Relaxed structures from a DFT study of EtSH adsorbed on hydroxylated monoclinic HfO2(-111), with 2.3 terminal OH, 2.3 bridging OH and 2.3 H2O per nm²

They can include metastable forms and reference structures, such as a clean host or a free molecule. Learned potentials proposed many of the starting structures, and made any amorphous part.

A slab (C2H30Hf36O84S), relaxed in r2SCAN+rVV10 with the first 54 atoms held:
153
Lattice="11.8704 0 0 -4.9449 11.0328 0 0 0 32" pbc="T T F"
H 5.781 0.335 5.001
H 0.175 4.016 5.002
H 6.436 7.677 5
H 2.74 1.61 5.149
H 3.403 8.965 5.148
O 3.085 2.509 5.249
H 2.27 3.106 5.204
H 9.008 5.277 5.155
O -2.521 6.178 5.25
H 8.532 6.772 5.204
O 3.746 9.864 5.249
H 2.93 10.46 5.204
O 6.57 0.337 5.549
O 7.226 7.679 5.548
O 0.965 4.016 5.55
H 7.351 2.435 5.778
H 1.745 6.111 5.779
H -3.86 9.795 5.774
O 7.866 3.129 6.224
O 2.26 6.805 6.224
O -3.345 10.486 6.223
O 10.631 0.476 6.784
O 5.026 4.154 6.785
O -0.58 7.831 6.784
O 4.208 0.469 6.934
O -1.397 4.146 6.936
O 4.867 7.824 6.936
Hf 9.511 2.274 7.338
Hf 3.906 5.952 7.338
Hf -1.699 9.63 7.337
Hf 3.778 2.548 7.42
Hf -1.828 6.225 7.42
Hf 4.438 9.903 7.42
O 8.237 0.675 7.487
O 2.632 4.353 7.487
O -2.974 8.031 7.483
Hf 6.253 0.118 7.598
O 1.75 1.951 7.561
Hf 0.649 3.796 7.598
O 8.016 5.628 7.565
Hf 6.913 7.473 7.598
O 2.41 9.307 7.561
Hf 0.501 0.396 7.899
Hf 6.766 4.074 7.9
Hf 1.161 7.751 7.899
O 5.815 2.093 8.199
O 0.21 5.771 8.199
O 6.476 9.449 8.198
O -0.583 2.231 8.48
O 5.682 5.909 8.48
O 0.077 9.586 8.479
O 8.479 3.11 8.806
O 2.873 6.789 8.806
O -2.731 10.466 8.805
O 3.74 2.847 9.46
O -1.867 6.52 9.458
O 4.397 10.203 9.459
O 6.62 0.161 9.84
O 1.013 3.841 9.843
O 7.277 7.516 9.836
O 0.203 0.295 10.024
O 6.47 3.968 10.022
O 0.865 7.646 10.02
Hf 5.464 1.993 10.359
Hf -0.142 5.669 10.357
Hf 6.121 9.351 10.357
O 4.208 0.413 10.604
Hf -0.268 2.296 10.644
O -1.399 4.091 10.613
Hf 5.999 5.968 10.613
O 4.864 7.768 10.602
Hf 0.395 9.646 10.616
O 9.645 1.681 10.818
Hf 8.514 3.482 10.814
O 4.04 5.358 10.812
Hf 2.904 7.16 10.809
O -1.564 9.039 10.806
Hf -2.702 10.843 10.806
Hf 8.392 0.098 11.04
Hf 2.787 3.776 11.039
Hf -2.819 7.461 11.029
O 1.775 1.807 11.389
O 8.036 5.48 11.391
O 2.43 9.155 11.395
O 7.235 1.939 11.576
O 1.624 5.614 11.58
O -3.98 9.298 11.565
O 4.516 2.918 11.942
O -1.084 6.611 11.933
O 5.17 10.276 11.939
O 6.01 6.318 12.626
O 0.412 9.992 12.631
O -0.252 2.634 12.661
O 3.226 7.214 12.941
O -2.371 10.889 12.935
O 8.845 3.547 12.966
O 2.441 3.677 13.187
O -3.176 7.368 13.163
O 3.079 11.019 13.188
Hf 1.479 1.693 13.514
Hf 7.738 5.382 13.507
Hf 2.144 9.051 13.523
Hf 7.61 1.964 13.8
Hf 1.987 5.637 13.802
Hf -3.617 9.318 13.796
O 0.243 0.124 13.869
O 5.622 1.41 13.928
O 6.502 3.819 13.857
O -0.001 5.087 13.932
O 0.901 7.49 13.875
O 6.27 8.756 13.902
Hf 4.476 3.217 13.972
Hf -1.133 6.915 13.952
Hf 5.132 10.574 13.969
Hf 4.989 7.175 14.096
Hf -0.61 10.856 14.095
Hf -1.282 3.513 14.181
O 9.646 1.578 14.441
O 4.026 5.3 14.494
O -1.574 8.977 14.489
O 3.234 1.62 14.627
O -2.395 5.359 14.594
O 3.88 8.972 14.638
O 0.477 2.626 15.176
O 6.652 6.334 15.201
O 1.041 9.997 15.204
H 1.002 3.323 15.606
H 7.161 7.064 15.603
H 1.56 10.69 15.644
O -3.945 9.01 15.846
O 7.322 1.792 15.863
O 1.657 5.381 15.869
H 5.99 2.701 16.212
O 5.17 3.283 16.165
H 5.503 4.191 16.216
H 0.384 6.346 16.18
O -0.45 6.919 16.17
H 6.619 9.967 16.199
O 5.813 10.57 16.163
H 11.107 0.431 16.292
H -0.128 7.827 16.263
H 8.128 1.706 16.38
H 2.462 5.404 16.394
H -3.142 9.027 16.375
H 9.102 5.616 16.869
S 10.262 3.544 17.006
H -0.519 4.316 17.188
H 8.063 4.272 17.339
C 9.018 4.765 17.541
C 9.164 5.147 18.999
H -1.746 5.634 19.176
H 8.376 5.851 19.275
H 9.094 4.278 19.655

A slab (C2H30Hf36O84S), relaxed in r2SCAN+rVV10 with the first 54 atoms held:
153
Lattice="11.8704 0 0 -4.9449 11.0328 0 0 0 32" pbc="T T F"
H 5.781 0.335 5.001
H 0.175 4.016 5.002
H 6.436 7.677 5
H 2.74 1.61 5.149
H 3.403 8.965 5.148
O 3.085 2.509 5.249
H 2.27 3.106 5.204
H 9.008 5.277 5.155
O -2.521 6.178 5.25
H 8.532 6.772 5.204
O 3.746 9.864 5.249
H 2.93 10.46 5.204
O 6.57 0.337 5.549
O 7.226 7.679 5.548
O 0.965 4.016 5.55
H 7.351 2.435 5.778
H 1.745 6.111 5.779
H -3.86 9.795 5.774
O 7.866 3.129 6.224
O 2.26 6.805 6.224
O -3.345 10.486 6.223
O 10.631 0.476 6.784
O 5.026 4.154 6.785
O -0.58 7.831 6.784
O 4.208 0.469 6.934
O -1.397 4.146 6.936
O 4.867 7.824 6.936
Hf 9.511 2.274 7.338
Hf 3.906 5.952 7.338
Hf -1.699 9.63 7.337
Hf 3.778 2.548 7.42
Hf -1.828 6.225 7.42
Hf 4.438 9.903 7.42
O 8.237 0.675 7.487
O 2.632 4.353 7.487
O -2.974 8.031 7.483
Hf 6.253 0.118 7.598
O 1.75 1.951 7.561
Hf 0.649 3.796 7.598
O 8.016 5.628 7.565
Hf 6.913 7.473 7.598
O 2.41 9.307 7.561
Hf 0.501 0.396 7.899
Hf 6.766 4.074 7.9
Hf 1.161 7.751 7.899
O 5.815 2.093 8.199
O 0.21 5.771 8.199
O 6.476 9.449 8.198
O -0.583 2.231 8.48
O 5.682 5.909 8.48
O 0.077 9.586 8.479
O 8.479 3.11 8.806
O 2.873 6.789 8.806
O -2.731 10.466 8.805
O 3.736 2.848 9.459
O -1.864 6.526 9.46
O 4.398 10.197 9.458
O 6.617 0.161 9.836
O 1.015 3.839 9.84
O 7.278 7.518 9.843
O 0.205 0.29 10.02
O 6.468 3.973 10.024
O 0.865 7.646 10.022
Hf 5.461 1.996 10.357
Hf -0.141 5.671 10.359
Hf 6.124 9.347 10.357
O 4.204 0.413 10.602
Hf -0.265 2.292 10.616
O -1.397 4.091 10.604
Hf 5.997 5.974 10.645
O 4.866 7.769 10.613
Hf 0.393 9.646 10.613
O 9.646 1.684 10.807
Hf 8.508 3.488 10.806
O 4.04 5.359 10.818
Hf 2.909 7.159 10.814
O -1.565 9.036 10.812
Hf -2.701 10.838 10.808
Hf 8.392 0.106 11.029
Hf 2.787 3.776 11.04
Hf -2.818 7.454 11.039
O 1.77 1.8 11.395
O 8.041 5.485 11.39
O 2.431 9.158 11.391
O 7.23 1.942 11.565
O 1.63 5.616 11.577
O -3.981 9.292 11.58
O 4.51 2.921 11.939
O -1.089 6.596 11.942
O 5.181 10.288 11.933
O -0.248 2.638 12.631
O 0.405 9.997 12.625
O 6.013 6.312 12.661
O 8.84 3.534 12.936
O -2.379 10.892 12.941
O 3.24 7.225 12.966
O 8.035 0.013 13.162
O 2.418 3.664 13.188
O -3.164 7.355 13.187
Hf 1.484 1.696 13.522
Hf 7.744 5.371 13.515
Hf 2.133 9.06 13.506
Hf 7.593 1.964 13.796
Hf 2.005 5.643 13.8
Hf -3.617 9.315 13.802
O 0.241 0.135 13.874
O 5.61 1.401 13.902
O 6.508 3.802 13.868
O 0.018 5.088 13.929
O 0.896 7.497 13.856
O 6.265 8.765 13.932
Hf 4.472 3.219 13.969
Hf -1.129 6.895 13.972
Hf 5.132 10.593 13.952
Hf -1.27 3.501 14.095
Hf -0.616 10.853 14.096
Hf 4.983 7.191 14.181
O 4.041 5.256 14.441
O 9.637 1.622 14.489
O -1.579 8.978 14.494
O 3.22 1.617 14.638
O -2.371 5.297 14.627
O 3.871 9.037 14.593
O 0.381 2.642 15.204
O 6.742 6.304 15.177
O 1.048 10.012 15.201
H 0.9 3.334 15.645
H 7.267 7 15.607
H 1.556 10.741 15.603
O 7.266 1.656 15.846
O 1.718 5.474 15.863
O -3.947 9.061 15.869
H 5.959 2.614 16.199
O 5.153 3.216 16.163
H 0.386 6.381 16.212
O -0.435 6.962 16.165
H -0.103 7.87 16.216
H 6.651 10.025 16.18
O 5.816 10.597 16.17
H 11.083 0.473 16.263
H 5.502 4.11 16.291
H 8.069 1.673 16.375
H 2.523 5.387 16.382
H -3.142 9.084 16.394
H 3.493 9.295 16.864
S 4.652 7.222 17.005
H 5.741 7.994 17.189
H 2.453 7.95 17.327
C 3.406 8.443 17.534
C 3.544 8.823 18.994
H 4.504 9.307 19.178
H 2.756 9.53 19.263
H 3.465 7.955 19.648

A slab (C2H30Hf36O84S), relaxed in r2SCAN+rVV10 with the first 54 atoms held:
153
Lattice="11.8704 0 0 -4.9449 11.0328 0 0 0 32" pbc="T T F"
H 5.781 0.335 5.001
H 0.175 4.016 5.002
H 6.436 7.677 5
H 2.74 1.61 5.149
H 3.403 8.965 5.148
O 3.085 2.509 5.249
H 2.27 3.106 5.204
H 9.008 5.277 5.155
O -2.521 6.178 5.25
H 8.532 6.772 5.204
O 3.746 9.864 5.249
H 2.93 10.46 5.204
O 6.57 0.337 5.549
O 7.226 7.679 5.548
O 0.965 4.016 5.55
H 7.351 2.435 5.778
H 1.745 6.111 5.779
H -3.86 9.795 5.774
O 7.866 3.129 6.224
O 2.26 6.805 6.224
O -3.345 10.486 6.223
O 10.631 0.476 6.784
O 5.026 4.154 6.785
O -0.58 7.831 6.784
O 4.208 0.469 6.934
O -1.397 4.146 6.936
O 4.867 7.824 6.936
Hf 9.511 2.274 7.338
Hf 3.906 5.952 7.338
Hf -1.699 9.63 7.337
Hf 3.778 2.548 7.42
Hf -1.828 6.225 7.42
Hf 4.438 9.903 7.42
O 8.237 0.675 7.487
O 2.632 4.353 7.487
O -2.974 8.031 7.483
Hf 6.253 0.118 7.598
O 1.75 1.951 7.561
Hf 0.649 3.796 7.598
O 8.016 5.628 7.565
Hf 6.913 7.473 7.598
O 2.41 9.307 7.561
Hf 0.501 0.396 7.899
Hf 6.766 4.074 7.9
Hf 1.161 7.751 7.899
O 5.815 2.093 8.199
O 0.21 5.771 8.199
O 6.476 9.449 8.198
O -0.583 2.231 8.48
O 5.682 5.909 8.48
O 0.077 9.586 8.479
O 8.479 3.11 8.806
O 2.873 6.789 8.806
O -2.731 10.466 8.805
O 3.739 2.846 9.461
O -1.867 6.52 9.458
O 4.397 10.2 9.458
O 6.619 0.162 9.84
O 1.012 3.84 9.843
O 7.277 7.515 9.837
O 0.204 0.295 10.024
O 6.47 3.968 10.021
O 0.864 7.645 10.02
Hf 5.463 1.994 10.359
Hf -0.142 5.669 10.357
Hf 6.122 9.35 10.357
O 4.207 0.414 10.607
Hf -0.268 2.297 10.646
O -1.399 4.091 10.612
Hf 5.998 5.968 10.614
O 4.866 7.767 10.606
Hf 0.395 9.646 10.616
O 9.645 1.681 10.818
Hf 8.515 3.482 10.813
O 4.039 5.359 10.808
Hf 2.904 7.16 10.809
O -1.565 9.039 10.806
Hf -2.703 10.843 10.807
Hf 8.393 0.097 11.037
Hf 2.787 3.777 11.039
Hf -2.818 7.461 11.03
O 1.773 1.808 11.393
O 8.036 5.479 11.391
O 2.431 9.153 11.393
O 7.236 1.94 11.577
O 1.624 5.613 11.579
O -3.98 9.297 11.565
O 4.521 2.93 11.941
O -1.087 6.607 11.935
O 5.172 10.278 11.937
O 6.008 6.307 12.629
O 0.409 9.988 12.628
O -0.256 2.635 12.664
O 3.229 7.211 12.941
O -2.374 10.889 12.936
O 8.843 3.549 12.966
O 2.44 3.677 13.187
O -3.177 7.366 13.164
O 3.079 11.015 13.179
Hf 1.476 1.695 13.518
Hf 7.742 5.382 13.508
Hf 2.142 9.05 13.521
Hf 7.605 1.956 13.792
Hf 1.989 5.636 13.803
Hf -3.619 9.319 13.796
O 0.24 0.125 13.87
O 5.614 1.409 13.901
O 6.512 3.814 13.892
O -0.001 5.087 13.941
O 0.899 7.49 13.859
O 6.268 8.755 13.896
Hf 4.476 3.216 13.971
Hf -1.134 6.914 13.956
Hf 5.129 10.572 13.967
Hf 4.99 7.172 14.098
Hf -0.612 10.855 14.092
Hf -1.285 3.51 14.187
O 9.637 1.578 14.441
O 4.031 5.293 14.495
O -1.576 8.976 14.487
O 3.232 1.621 14.627
O -2.397 5.361 14.607
O 3.88 8.971 14.637
O 0.468 2.631 15.181
O 6.656 6.34 15.202
O 1.043 10.005 15.197
H 0.985 3.317 15.634
H 7.167 7.071 15.602
H 1.56 10.714 15.621
O 7.289 1.671 15.845
O -3.95 9.014 15.845
O 1.669 5.42 15.868
H 5.969 2.628 16.212
O 5.163 3.228 16.174
H 0.421 6.374 16.171
O -0.418 6.946 16.159
H -0.101 7.857 16.241
H 6.614 9.973 16.2
O 5.811 10.578 16.162
H 11.111 0.438 16.281
H 5.513 4.126 16.254
H 8.096 1.585 16.362
H 2.472 5.444 16.396
H -3.15 9.031 16.379
H 7.994 4.423 16.466
S 10.153 3.539 17.016
H -0.931 4.626 17.141
H -2.614 6.394 17.29
C 8.557 4.365 17.395
C 8.736 5.745 17.993
H 8.04 3.689 18.078
H 7.757 6.179 18.207
H 9.308 5.708 18.922

A slab (C2H30Hf36O84S), relaxed in r2SCAN+rVV10 with the first 54 atoms held:
153
Lattice="11.8704 0 0 -4.9449 11.0328 0 0 0 32" pbc="T T F"
H 5.781 0.335 5.001
H 0.175 4.016 5.002
H 6.436 7.677 5
H 2.74 1.61 5.149
H 3.403 8.965 5.148
O 3.085 2.509 5.249
H 2.27 3.106 5.204
H 9.008 5.277 5.155
O -2.521 6.178 5.25
H 8.532 6.772 5.204
O 3.746 9.864 5.249
H 2.93 10.46 5.204
O 6.57 0.337 5.549
O 7.226 7.679 5.548
O 0.965 4.016 5.55
H 7.351 2.435 5.778
H 1.745 6.111 5.779
H -3.86 9.795 5.774
O 7.866 3.129 6.224
O 2.26 6.805 6.224
O -3.345 10.486 6.223
O 10.631 0.476 6.784
O 5.026 4.154 6.785
O -0.58 7.831 6.784
O 4.208 0.469 6.934
O -1.397 4.146 6.936
O 4.867 7.824 6.936
Hf 9.511 2.274 7.338
Hf 3.906 5.952 7.338
Hf -1.699 9.63 7.337
Hf 3.778 2.548 7.42
Hf -1.828 6.225 7.42
Hf 4.438 9.903 7.42
O 8.237 0.675 7.487
O 2.632 4.353 7.487
O -2.974 8.031 7.483
Hf 6.253 0.118 7.598
O 1.75 1.951 7.561
Hf 0.649 3.796 7.598
O 8.016 5.628 7.565
Hf 6.913 7.473 7.598
O 2.41 9.307 7.561
Hf 0.501 0.396 7.899
Hf 6.766 4.074 7.9
Hf 1.161 7.751 7.899
O 5.815 2.093 8.199
O 0.21 5.771 8.199
O 6.476 9.449 8.198
O -0.583 2.231 8.48
O 5.682 5.909 8.48
O 0.077 9.586 8.479
O 8.479 3.11 8.806
O 2.873 6.789 8.806
O -2.731 10.466 8.805
O 3.741 2.855 9.458
O -1.864 6.536 9.46
O 4.404 10.213 9.459
O 6.622 0.161 9.839
O 1.016 3.843 9.837
O 7.281 7.519 9.837
O 0.204 0.293 10.023
O 6.47 3.972 10.023
O 0.865 7.649 10.022
Hf 5.462 1.994 10.359
Hf -0.143 5.674 10.356
Hf 6.124 9.349 10.36
O 4.204 0.414 10.594
Hf -0.263 2.295 10.618
O -1.403 4.093 10.585
Hf 6 5.975 10.619
O 4.864 7.767 10.581
Hf 0.396 9.65 10.619
O 9.654 1.682 10.836
Hf 8.511 3.489 10.808
O 4.047 5.363 10.831
Hf 2.906 7.166 10.811
O -1.56 9.04 10.824
Hf -2.703 10.841 10.81
Hf 8.396 0.097 11.04
Hf 2.787 3.781 11.038
Hf -2.821 7.463 11.043
O 1.774 1.808 11.39
O 8.033 5.489 11.391
O 2.432 9.162 11.394
O 7.236 1.938 11.569
O 1.628 5.62 11.575
O -3.977 9.295 11.57
O 4.506 2.914 11.938
O -1.098 6.59 11.941
O 5.156 10.235 11.949
O -0.228 2.697 12.622
O 6.038 6.378 12.636
O 0.428 10.024 12.63
O 8.846 3.563 12.937
O 3.25 7.234 12.944
O -2.362 10.907 12.944
O 8.043 0.006 13.194
O 2.434 3.684 13.189
O -3.171 7.371 13.199
Hf 1.486 1.708 13.514
Hf 7.753 5.39 13.515
Hf 2.155 9.064 13.522
O 0.209 0.164 13.732
Hf 7.6 1.978 13.791
O 6.502 3.817 13.803
Hf 2.003 5.657 13.801
O 0.904 7.506 13.831
Hf -3.597 9.352 13.819
O 5.617 1.419 13.925
O 0.017 5.101 13.947
Hf 4.472 3.231 13.968
Hf -1.123 6.916 13.962
O 6.305 8.785 14.025
Hf 5.141 10.594 13.981
Hf -1.266 3.515 14.094
Hf 5.009 7.192 14.12
Hf -0.603 10.864 14.102
O 9.641 1.643 14.463
O 4.031 5.306 14.467
O -1.542 8.962 14.459
O 3.226 1.637 14.633
O -2.384 5.321 14.638
O 3.889 8.986 14.643
O 0.376 2.62 15.198
O 6.613 6.229 15.192
O 1.049 10.002 15.204
H 1.568 10.696 15.647
H 0.899 3.288 15.67
O 7.292 1.762 15.847
O 1.686 5.482 15.863
H 7.113 6.6 15.943
O -3.77 9.613 15.854
O 5.189 3.316 16.138
O 5.846 10.783 16.131
H 11.043 0.685 16.169
H 5.994 2.712 16.193
H 5.544 4.218 16.174
H 0.42 6.373 16.185
O -0.412 6.963 16.15
H -0.08 7.87 16.231
H 6.731 10.286 16.198
H 8.094 1.733 16.375
H 2.474 5.491 16.413
H -3.018 9.476 16.432
H 8.051 4.358 16.577
H -1.332 4.459 17.01
H -2.381 6.639 17.155
H 9.849 2.888 17.476
C 8.458 4.542 17.572
C 9.853 3.96 17.701
S 8.402 6.338 17.893
H 7.774 4.101 18.301
H -1.618 4.093 18.707
